Relaxed point defects in Mn2FeC6N6 (P-31m)

Each is one defect in a periodic cell, named by the atoms that it adds and removes. Nearby atoms may have rearranged, and its site needn't be the most stable one. Unless it was free, the lattice is the bulk crystal's, which may come from another functional.

One interstitial Ca atom (C36CaFe6Mn12N36, net moment 2 μB), relaxed in r2SCAN with the lattice free:
91
Lattice="9.0302 5.2377 -0.0077 9.0282 -5.2342 -0.0217 -2.9878 5.2177 -12.8428" pbc="T T T"
Mn 6.071 3.426 -12.838
Mn 6.025 6.918 -12.847
Mn 3.049 8.703 -12.829
Mn 0.032 6.858 -12.737
N 2.084 3.154 -11.773
N 5.015 1.885 -11.692
N 7.918 7.171 -11.694
N 7.927 3.125 -11.577
N 5.284 5.135 -11.622
N 11.36 5.189 -11.612
N 1.946 7.254 -11.613
N 4.966 8.444 -11.621
N -0.483 5.186 -11.374
C 8.274 6.394 -10.888
C 5.432 1.187 -10.842
C 2.073 3.91 -10.836
C 8.327 3.862 -10.757
C 14.392 3.93 -10.802
C 4.445 5.139 -10.796
C 10.508 5.188 -10.806
C 2.362 6.534 -10.781
C 7.759 -0.221 -10.465
Mn 0.464 4.25 -9.72
Fe 9.013 5.217 -9.678
Fe 6.024 -0.05 -9.593
Fe 3.013 5.265 -9.602
C 9.592 6.743 -8.819
C 4.501 0.036 -8.536
C 6.727 1.255 -8.458
C 3.698 3.947 -8.463
C 7.544 5.22 -8.517
C 1.568 5.436 -8.459
C 3.756 6.498 -8.46
C 6.56 -1.331 -8.382
N 0.784 2.574 -8.367
C 9.784 4.07 -8.434
N 3.682 0.063 -7.686
N 9.732 0.326 -7.659
N 7.13 2.012 -7.652
N 6.724 5.218 -7.676
N 13.123 1.984 -7.613
N 15.911 3.142 -7.562
N 4.114 3.22 -7.636
N 10.192 3.392 -7.566
Mn 6.032 3.501 -6.458
Ca 8.94 -1.645 -6.365
Mn 14.935 1.666 -6.366
Mn 9.033 1.911 -6.39
Mn 12.056 3.497 -6.407
Mn 3.249 1.67 -6.337
N 2.031 3.087 -5.251
N 5 2.003 -5.157
N 10.923 2.015 -5.154
N 7.872 3.333 -5.214
N 5.269 5.17 -5.198
N 11.367 5.256 -5.172
N 8.328 0.271 -5.064
N 13.86 3.242 -5.14
N 7.725 7.164 -5.059
C 11.351 -1.387 -4.421
C 13.47 -0.077 -4.384
C 11.3 1.229 -4.366
C 8.319 3.995 -4.353
C 5.267 -1.278 -4.313
C 7.481 0.107 -4.27
C 5.323 1.27 -4.295
C 10.534 5.243 -4.343
C 8.26 6.477 -4.272
Fe 12.011 -0.092 -3.249
Fe 6.004 -0.013 -3.154
Fe 9.075 5.215 -3.182
C 12.754 -1.355 -2.082
C 6.778 -1.315 -2.064
C 10.551 -0.073 -2.082
C 12.763 1.179 -2.108
C 9.812 3.919 -2.066
C 4.544 -0.048 -2
C 0.789 1.231 -2.014
C 6.732 1.242 -1.999
C 7.614 5.189 -2.028
N 7.242 -2.064 -1.289
N 13.203 1.912 -1.305
N 10.221 3.18 -1.251
N 10.239 -3.29 -1.203
N 13.186 -2.055 -1.245
N 3.718 -0.069 -1.164
N 15.795 -0.052 -1.238
N 9.745 -0.041 -1.228
N 7.169 1.977 -1.196
Mn 12.118 3.392 -0.058
Mn 6.108 -3.528 -0.016
